Relaxed structures from a DFT study of the reaction SiH2Cl2(g) → SiHCl2* + H* (dissociative adsorption) at the two atoms of one dimer (bare Si and bare Si) on clean Si(001)-2×1, with one Ga atom in the nearest like top site that isn't bonded to the site

They can include metastable forms and reference structures, such as a clean host or a free molecule. Learned potentials proposed many of the starting structures, and made any amorphous part.

A slab (Cl2GaH34Si112, net moment 1 μB), relaxed in r2SCAN+rVV10 with the first 64 atoms held:
149
Lattice="15.3748 0 0 0 15.3748 0 0 0 27.5" pbc="T T F"
H 1.922 0.789 6
H 5.766 0.789 6
H 9.609 0.789 6
H 13.453 0.789 6
H 1.922 3.055 6
H 5.766 3.055 6
H 9.609 3.055 6
H 13.453 3.055 6
H 1.922 4.633 6
H 5.766 4.633 6
H 9.609 4.633 6
H 13.453 4.633 6
H 1.922 6.899 6
H 5.766 6.899 6
H 9.609 6.899 6
H 13.453 6.899 6
H 1.922 8.476 6
H 5.766 8.476 6
H 9.609 8.476 6
H 13.453 8.476 6
H 1.922 10.742 6
H 5.766 10.742 6
H 9.609 10.742 6
H 13.453 10.742 6
H 1.922 12.32 6
H 5.766 12.32 6
H 9.609 12.32 6
H 13.453 12.32 6
H 1.922 14.586 6
H 5.766 14.586 6
H 9.609 14.586 6
H 13.453 14.586 6
Si 1.922 1.922 6.968
Si 5.766 1.922 6.968
Si 9.609 1.922 6.968
Si 13.453 1.922 6.968
Si 1.922 5.766 6.968
Si 5.766 5.766 6.968
Si 9.609 5.766 6.968
Si 13.453 5.766 6.968
Si 1.922 9.609 6.968
Si 5.766 9.609 6.968
Si 9.609 9.609 6.968
Si 13.453 9.609 6.968
Si 1.922 13.453 6.968
Si 5.766 13.453 6.968
Si 9.609 13.453 6.968
Si 13.453 13.453 6.968
Si 0 1.922 8.327
Si 3.844 1.922 8.327
Si 7.687 1.922 8.327
Si 11.531 1.922 8.327
Si 0 5.766 8.327
Si 3.844 5.766 8.327
Si 7.687 5.766 8.327
Si 11.531 5.766 8.327
Si 0 9.609 8.327
Si 3.844 9.609 8.327
Si 7.687 9.609 8.327
Si 11.531 9.609 8.327
Si 0 13.453 8.327
Si 3.844 13.453 8.327
Si 7.687 13.453 8.327
Si 11.531 13.453 8.327
Si 7.677 0.001 9.691
Si 11.584 0.002 9.691
Si 3.865 3.843 9.686
Si 7.64 3.843 9.687
Si 11.551 3.843 9.687
Si 15.311 3.844 9.679
Si 3.899 7.693 9.672
Si 7.678 7.688 9.688
Si 11.587 7.687 9.688
Si 15.355 7.69 9.68
Si 3.859 11.53 9.687
Si 7.62 11.531 9.68
Si 11.546 11.531 9.686
Si 15.313 11.531 9.682
Si 3.899 15.37 9.674
Si 15.357 15.372 9.682
Si 1.891 3.841 10.935
Si 1.948 7.691 10.934
Si 1.891 11.529 10.945
Si 9.573 11.53 10.937
Si 1.949 15.372 10.938
Si 9.637 0.015 10.975
Si 9.592 3.839 10.962
Si 9.64 7.676 10.968
Si 5.749 3.841 11.136
Si 13.432 3.843 11.14
Si 5.783 7.706 11.117
Si 13.483 7.691 11.135
Si 5.735 11.532 11.144
Si 13.428 11.531 11.139
Si 5.783 15.359 11.121
Si 13.483 15.371 11.135
Si 1.92 1.92 12.262
Si 9.632 1.939 12.321
Si 9.647 5.749 12.301
Si 1.915 5.768 12.254
Si 1.927 9.605 12.271
Si 9.608 9.615 12.277
Si 9.606 13.446 12.275
Si 1.925 13.453 12.269
Si 5.74 1.898 12.517
Si 13.462 1.912 12.539
Si 5.741 5.79 12.506
Si 13.463 5.775 12.538
Si 13.459 9.612 12.546
Si 13.459 13.45 12.546
Si 5.768 9.611 12.552
Si 5.767 13.452 12.554
Si 3.729 1.812 13.787
Si 7.733 1.885 13.795
Si 11.459 1.863 13.817
Si 0.108 2.033 13.795
Si 0.109 5.653 13.794
Si 7.748 5.808 13.759
Si 11.461 5.823 13.812
Si 3.725 5.878 13.772
Si 3.742 9.499 13.809
Si 11.435 9.518 13.804
Si 0.109 9.712 13.806
Si 7.788 9.754 13.821
Si 0.11 13.348 13.804
Si 7.791 13.314 13.819
Si 11.434 13.543 13.801
Si 3.74 13.564 13.807
Si 0.993 0.007 14.533
Si 0.988 7.678 14.537
Si 8.73 7.76 14.502
Si 2.862 11.532 14.541
Si 10.536 11.531 14.548
Si 8.728 15.307 14.515
Si 2.876 3.845 14.557
Ga 8.622 3.852 14.81
Si 11.019 3.844 14.99
Si 10.94 0.003 15.225
Si 10.937 7.681 15.222
Si 3.217 0.009 15.261
Si 0.627 3.843 15.268
Si 3.22 7.675 15.262
Si 0.638 11.53 15.257
Si 8.308 11.534 15.299
H 5.783 5.779 15.886
Si 5.743 5.154 17.216
Cl 4.132 3.893 17.33
Cl 7.473 4.027 17.406
H 5.701 6.085 18.352

A slab (Cl2GaH34Si112, net moment 1 μB), relaxed in r2SCAN+rVV10 with the first 64 atoms held:
149
Lattice="15.3748 0 0 0 15.3748 0 0 0 27.5" pbc="T T F"
H 1.922 0.789 6
H 5.766 0.789 6
H 9.609 0.789 6
H 13.453 0.789 6
H 1.922 3.055 6
H 5.766 3.055 6
H 9.609 3.055 6
H 13.453 3.055 6
H 1.922 4.633 6
H 5.766 4.633 6
H 9.609 4.633 6
H 13.453 4.633 6
H 1.922 6.899 6
H 5.766 6.899 6
H 9.609 6.899 6
H 13.453 6.899 6
H 1.922 8.476 6
H 5.766 8.476 6
H 9.609 8.476 6
H 13.453 8.476 6
H 1.922 10.742 6
H 5.766 10.742 6
H 9.609 10.742 6
H 13.453 10.742 6
H 1.922 12.32 6
H 5.766 12.32 6
H 9.609 12.32 6
H 13.453 12.32 6
H 1.922 14.586 6
H 5.766 14.586 6
H 9.609 14.586 6
H 13.453 14.586 6
Si 1.922 1.922 6.968
Si 5.766 1.922 6.968
Si 9.609 1.922 6.968
Si 13.453 1.922 6.968
Si 1.922 5.766 6.968
Si 5.766 5.766 6.968
Si 9.609 5.766 6.968
Si 13.453 5.766 6.968
Si 1.922 9.609 6.968
Si 5.766 9.609 6.968
Si 9.609 9.609 6.968
Si 13.453 9.609 6.968
Si 1.922 13.453 6.968
Si 5.766 13.453 6.968
Si 9.609 13.453 6.968
Si 13.453 13.453 6.968
Si 0 1.922 8.327
Si 3.844 1.922 8.327
Si 7.687 1.922 8.327
Si 11.531 1.922 8.327
Si 0 5.766 8.327
Si 3.844 5.766 8.327
Si 7.687 5.766 8.327
Si 11.531 5.766 8.327
Si 0 9.609 8.327
Si 3.844 9.609 8.327
Si 7.687 9.609 8.327
Si 11.531 9.609 8.327
Si 0 13.453 8.327
Si 3.844 13.453 8.327
Si 7.687 13.453 8.327
Si 11.531 13.453 8.327
Si 7.677 0 9.689
Si 11.585 0.001 9.69
Si 3.865 3.843 9.686
Si 7.64 3.844 9.689
Si 11.552 3.843 9.688
Si 15.313 3.844 9.68
Si 3.9 7.692 9.672
Si 7.677 7.687 9.688
Si 11.587 7.687 9.688
Si 15.357 7.69 9.682
Si 3.858 11.531 9.685
Si 7.62 11.531 9.68
Si 11.545 11.531 9.686
Si 15.311 11.531 9.681
Si 3.9 15.37 9.672
Si 15.356 15.372 9.682
Si 1.893 3.844 10.938
Si 1.952 7.689 10.937
Si 1.889 11.531 10.942
Si 9.573 11.53 10.938
Si 1.951 15.372 10.936
Si 9.636 0.014 10.973
Si 9.593 3.841 10.961
Si 9.639 7.674 10.966
Si 5.748 3.843 11.138
Si 13.433 3.844 11.143
Si 5.782 7.703 11.117
Si 13.483 7.692 11.136
Si 5.735 11.531 11.141
Si 13.426 11.531 11.14
Si 5.783 15.358 11.119
Si 13.482 15.371 11.137
Si 1.921 1.919 12.262
Si 9.635 1.938 12.314
Si 9.642 5.749 12.301
Si 1.924 5.768 12.264
Si 1.924 9.608 12.268
Si 9.606 9.612 12.275
Si 9.606 13.447 12.277
Si 1.925 13.454 12.268
Si 5.74 1.896 12.514
Si 13.459 1.912 12.541
Si 5.74 5.791 12.513
Si 13.46 5.777 12.542
Si 5.765 9.61 12.548
Si 13.455 9.613 12.547
Si 13.456 13.45 12.548
Si 5.767 13.451 12.551
Si 3.734 1.805 13.794
Si 7.736 1.881 13.783
Si 11.457 1.866 13.817
Si 0.108 2.026 13.794
Si 0.109 5.662 13.794
Si 7.748 5.805 13.761
Si 11.455 5.831 13.814
Si 3.738 5.884 13.797
Si 3.741 9.503 13.805
Si 11.43 9.519 13.805
Si 0.107 9.715 13.804
Si 7.786 9.747 13.813
Si 0.109 13.346 13.804
Si 7.787 13.311 13.818
Si 11.431 13.546 13.807
Si 3.741 13.561 13.805
Si 0.995 0 14.536
Si 2.865 3.845 14.521
Si 0.995 7.687 14.537
Si 8.718 7.757 14.518
Si 2.855 11.532 14.536
Si 10.529 11.532 14.548
Si 8.726 15.304 14.515
Ga 8.616 3.845 14.808
Si 11.015 3.849 14.989
Si 10.936 0.007 15.231
Si 0.642 3.844 15.244
Si 10.939 7.688 15.239
Si 3.22 0 15.268
Si 3.221 7.69 15.268
Si 0.634 11.531 15.26
Si 8.301 11.527 15.295
Cl 7.464 3.885 17.324
Cl 7.044 7.213 17.406
H 9.58 5.829 17.466
Si 8.232 5.681 18.035
H 8.173 5.601 19.502

A slab (Cl2GaH34Si112, net moment 1 μB), relaxed in r2SCAN+rVV10 with the first 64 atoms held:
149
Lattice="15.3748 0 0 0 15.3748 0 0 0 27.5" pbc="T T F"
H 1.922 0.789 6
H 5.766 0.789 6
H 9.609 0.789 6
H 13.453 0.789 6
H 1.922 3.055 6
H 5.766 3.055 6
H 9.609 3.055 6
H 13.453 3.055 6
H 1.922 4.633 6
H 5.766 4.633 6
H 9.609 4.633 6
H 13.453 4.633 6
H 1.922 6.899 6
H 5.766 6.899 6
H 9.609 6.899 6
H 13.453 6.899 6
H 1.922 8.476 6
H 5.766 8.476 6
H 9.609 8.476 6
H 13.453 8.476 6
H 1.922 10.742 6
H 5.766 10.742 6
H 9.609 10.742 6
H 13.453 10.742 6
H 1.922 12.32 6
H 5.766 12.32 6
H 9.609 12.32 6
H 13.453 12.32 6
H 1.922 14.586 6
H 5.766 14.586 6
H 9.609 14.586 6
H 13.453 14.586 6
Si 1.922 1.922 6.968
Si 5.766 1.922 6.968
Si 9.609 1.922 6.968
Si 13.453 1.922 6.968
Si 1.922 5.766 6.968
Si 5.766 5.766 6.968
Si 9.609 5.766 6.968
Si 13.453 5.766 6.968
Si 1.922 9.609 6.968
Si 5.766 9.609 6.968
Si 9.609 9.609 6.968
Si 13.453 9.609 6.968
Si 1.922 13.453 6.968
Si 5.766 13.453 6.968
Si 9.609 13.453 6.968
Si 13.453 13.453 6.968
Si 0 1.922 8.327
Si 3.844 1.922 8.327
Si 7.687 1.922 8.327
Si 11.531 1.922 8.327
Si 0 5.766 8.327
Si 3.844 5.766 8.327
Si 7.687 5.766 8.327
Si 11.531 5.766 8.327
Si 0 9.609 8.327
Si 3.844 9.609 8.327
Si 7.687 9.609 8.327
Si 11.531 9.609 8.327
Si 0 13.453 8.327
Si 3.844 13.453 8.327
Si 7.687 13.453 8.327
Si 11.531 13.453 8.327
Si 7.677 0 9.69
Si 11.585 0.001 9.69
Si 3.865 3.844 9.686
Si 7.639 3.844 9.688
Si 11.551 3.843 9.688
Si 15.312 3.844 9.68
Si 3.9 7.693 9.672
Si 7.677 7.687 9.689
Si 11.586 7.686 9.689
Si 15.357 7.69 9.681
Si 3.858 11.531 9.686
Si 7.62 11.531 9.679
Si 11.546 11.531 9.685
Si 15.311 11.531 9.68
Si 3.9 15.369 9.673
Si 15.357 15.372 9.682
Si 1.893 3.844 10.938
Si 1.951 7.69 10.936
Si 1.889 11.531 10.941
Si 9.573 11.531 10.936
Si 1.951 15.372 10.936
Si 9.637 0.012 10.973
Si 9.591 3.841 10.963
Si 9.638 7.673 10.97
Si 5.747 3.843 11.138
Si 13.433 3.844 11.142
Si 5.783 7.704 11.119
Si 13.483 7.692 11.135
Si 5.735 11.532 11.142
Si 13.426 11.531 11.139
Si 5.783 15.358 11.12
Si 13.482 15.37 11.135
Si 1.921 1.92 12.262
Si 9.635 1.936 12.313
Si 9.64 5.748 12.308
Si 1.923 5.768 12.261
Si 1.924 9.608 12.267
Si 9.607 9.615 12.274
Si 9.607 13.444 12.277
Si 1.923 13.453 12.267
Si 5.739 1.896 12.515
Si 13.461 1.911 12.539
Si 5.74 5.79 12.515
Si 13.461 5.777 12.541
Si 5.766 9.612 12.549
Si 13.459 9.613 12.546
Si 13.457 13.449 12.547
Si 5.768 13.451 12.553
Si 3.733 1.805 13.794
Si 7.738 1.883 13.78
Si 11.458 1.862 13.813
Si 0.108 2.025 13.793
Si 0.11 5.662 13.793
Si 7.743 5.801 13.771
Si 11.459 5.825 13.815
Si 3.735 5.883 13.795
Si 3.74 9.503 13.803
Si 11.433 9.523 13.802
Si 0.109 9.715 13.804
Si 7.787 9.758 13.817
Si 0.108 13.344 13.803
Si 7.791 13.311 13.82
Si 11.433 13.547 13.805
Si 3.739 13.561 13.803
Si 0.993 -0.001 14.535
Si 2.862 3.844 14.52
Si 0.996 7.687 14.537
Si 8.722 7.762 14.495
Si 2.856 11.532 14.537
Si 10.532 11.535 14.55
Si 8.726 15.305 14.514
Ga 8.612 3.838 14.826
Si 11.015 3.843 14.983
Si 10.937 0.007 15.229
Si 0.64 3.843 15.244
Si 10.932 7.688 15.223
Si 3.218 -0.001 15.265
Si 3.223 7.689 15.267
Si 0.633 11.53 15.262
Si 8.305 11.532 15.305
Cl 7.526 3.848 17.3
H 7.57 6.727 17.252
H 9.764 5.633 17.581
Si 8.336 5.667 17.931
Cl 8.077 5.8 19.937
